Relaxed surfaces of HgBeCuAlTe4 (I-4)

Miller indices refer to the conventional cell with roughly a = 6.0 Å, c = 11.9 Å. A slab's termination, or an adsorbate's site, needn't be the most stable one. Unless it was free, the lattice is the bulk crystal's, which may come from another functional.

A (110) slab (3 Al, 3 Be, 3 Cu, 3 Hg and 12 Te atoms), relaxed in r2SCAN+rVV10 with the first 8 atoms held:
24
Lattice="7.3238 0 0 -2.2864 6.9577 0 0 0 25.2585" pbc="T T F"
Te 2.422 5.923 11.425
Hg 0 0 11.462
Te 0.167 2.807 11.499
Be 2.519 3.479 11.462
Te 3.765 2.623 13.386
Al 3.662 0 13.61
Cu -1.143 3.479 13.61
Te -1.084 6.041 13.834
Te 2.595 6.436 6.883
Te -0.16 2.506 7.114
Be 6.925 0.193 7.741
Hg 2.245 3.895 7.694
Te -1.01 6.115 9.074
Cu 1.498 6.881 9.182
Al 6.154 3.49 9.314
Te 3.729 2.501 9.58
Te -0.012 2.445 15.677
Te 2.702 6.24 15.754
Be -2.271 6.948 15.808
Hg 2.668 3.388 15.885
Cu 3.337 0.318 17.34
Al 5.788 3.706 17.338
Te -1.2 6.201 17.878
Te 3.729 2.59 18.368

A (100) slab (4 Al, 4 Be, 4 Cu, 4 Hg and 16 Te atoms), relaxed in r2SCAN+rVV10:
32
Lattice="6.0739 0 0 0 11.8645 0 0 0 26.1436" pbc="T T F"
Te 4.967 11.067 7.205
Te 1.031 1.152 7.257
Hg 4.101 4.638 8.308
Be 3.094 0.11 8.593
Al 5.947 2.89 8.891
Cu 5.684 9.488 8.98
Te 1.845 10.277 9.844
Te 4.69 7.407 10.004
Te 1.472 4.57 10.057
Te 4.203 1.499 10.212
Be 0.054 6.049 11.453
Hg 0.104 11.738 11.525
Cu 2.886 3.145 11.641
Al 3.195 8.839 11.589
Te 4.697 4.501 12.841
Te 1.398 7.479 12.916
Te 1.639 1.547 13.228
Te 4.414 10.433 13.302
Cu 0.151 9.077 14.502
Al 5.916 2.907 14.555
Hg 2.933 5.806 14.619
Be 2.983 0.117 14.69
Te 4.908 7.432 15.932
Te 4.421 1.475 16.14
Te 1.565 10.502 16.086
Te 1.192 4.344 16.299
Cu 3.427 3.555 17.163
Al 3.164 8.822 17.252
Be 6.017 6.042 17.551
Hg 5.01 10.57 17.835
Te 4.144 5.135 18.939
Te 2.006 7.084 18.886

A (001) slab (3 Al, 3 Be, 3 Cu, 3 Hg and 12 Te atoms), relaxed in r2SCAN+rVV10 with the first 14 atoms held:
24
Lattice="6.0739 0 0 0 6.0739 0 0 0 32.0567" pbc="T T F"
Te 4.74 1.386 11.551
Te 1.334 4.688 11.551
Be 0 0 13.062
Hg 3.037 3.037 13.062
Te 1.386 1.334 14.574
Te 4.688 4.74 14.574
Cu 3.037 0 16.028
Al 0 3.037 16.028
Te 4.371 1.651 17.483
Te 1.703 4.423 17.483
Hg 0 0 18.994
Be 3.037 3.037 18.994
Te 1.651 1.703 20.506
Te 4.423 4.371 20.506
Hg 0 0 8.267
Te 1.852 1.816 8.549
Te 4.222 4.258 8.549
Cu 0 3.037 10.009
Al 3.037 0 10.097
Al 3.037 0 21.963
Cu 0 3.037 22.024
Be 0 0 23.465
Te 4.484 1.562 23.544
Te 1.59 4.512 23.544

A (102) slab (5 Al, 5 Be, 5 Cu, 5 Hg and 20 Te atoms), relaxed in r2SCAN+rVV10 with the first 8 atoms held:
40
Lattice="6.0739 0 0 0 16.9804 0 0 0 23.0097" pbc="T T F"
Te 1.651 4.107 11.374
Al 3.037 1.872 11.523
Be 3.037 6.117 11.523
Cu 3.037 10.362 11.523
Hg 3.037 14.607 11.523
Te 1.334 16.844 11.451
Te 1.703 8.165 11.636
Te 1.386 12.333 11.632
Te 1.238 4.224 6.926
Te 1.661 8.435 6.987
Te 1.484 12.394 7.223
Te 1.147 16.601 7.206
Hg 2.551 1.87 7.783
Al 2.548 6.175 7.848
Be 2.636 10.439 7.855
Cu 2.518 14.617 7.896
Te 4.65 14.755 9.239
Cu 0.165 3.995 9.272
Be 0.015 16.753 9.313
Hg 0.023 8.295 9.362
Te 4.413 10.524 9.388
Al 0.028 12.581 9.352
Te 4.754 1.866 9.49
Te 4.483 5.975 9.533
Te 4.739 10.419 13.468
Te 4.365 6.139 13.579
Te 4.466 1.73 13.717
Al 0.001 8.126 13.69
Be 0.001 12.446 13.672
Te 4.783 14.55 13.743
Cu 0.104 16.736 13.725
Hg 0.207 4.037 13.87
Al 2.589 14.684 15.073
Be 2.648 1.831 15.247
Hg 2.644 10.128 15.204
Cu 2.483 5.926 15.267
Te 1.276 12.573 15.76
Te 1.507 16.82 15.915
Te 1.181 7.973 16.001
Te 1.66 3.743 16.196

A (101) slab (6 Al, 6 Be, 6 Cu, 6 Hg and 24 Te atoms), relaxed in r2SCAN+rVV10 with the first 22 atoms held:
48
Lattice="6.0739 0 0 0 13.3288 0 0 0 30.4798" pbc="T T F"
Te 1.386 1.775 12.012
Te 4.423 8.44 12.012
Cu 0 6.537 12.537
Cu 3.037 13.201 12.537
Te 4.74 4.49 13.343
Te 1.703 11.154 13.343
Be 0 2.513 13.888
Be 3.037 9.177 13.888
Te 4.688 0.56 14.387
Te 1.651 7.224 14.387
Al 3.037 5.153 15.24
Al 0 11.817 15.24
Te 1.334 3.226 15.811
Te 4.371 9.891 15.811
Hg 3.037 1.129 16.592
Hg 0 7.793 16.592
Te 4.423 5.672 17.419
Te 1.386 12.336 17.419
Cu 0 3.769 17.943
Cu 3.037 10.433 17.943
Te 4.74 1.722 18.75
Te 1.703 8.386 18.75
Te 4.574 7.179 7.819
Te 1.568 0.513 7.878
Te 4.738 3.278 8.802
Te 1.63 9.959 8.804
Be 5.599 5.521 9.041
Be 2.646 12.078 9.039
Cu 2.555 2.132 9.537
Al 3.116 7.996 9.726
Al 6.056 1.234 9.81
Te 1.356 6.08 10.434
Te 4.436 12.593 10.493
Hg 0.122 10.407 11.099
Hg 3.074 4.053 11.197
Be 3.075 6.464 19.325
Be 0.054 13.129 19.329
Te 1.71 4.44 19.746
Te 4.778 11.079 19.738
Al 3.052 2.345 20.698
Al 0.038 8.948 20.727
Te 1.513 0.295 21.216
Te 4.297 7.146 21.305
Hg 5.715 4.745 21.518
Hg 2.939 10.753 21.681
Cu 5.85 1.718 22.155
Te 4.054 3.073 23.017
Te 1.024 9.541 23.036
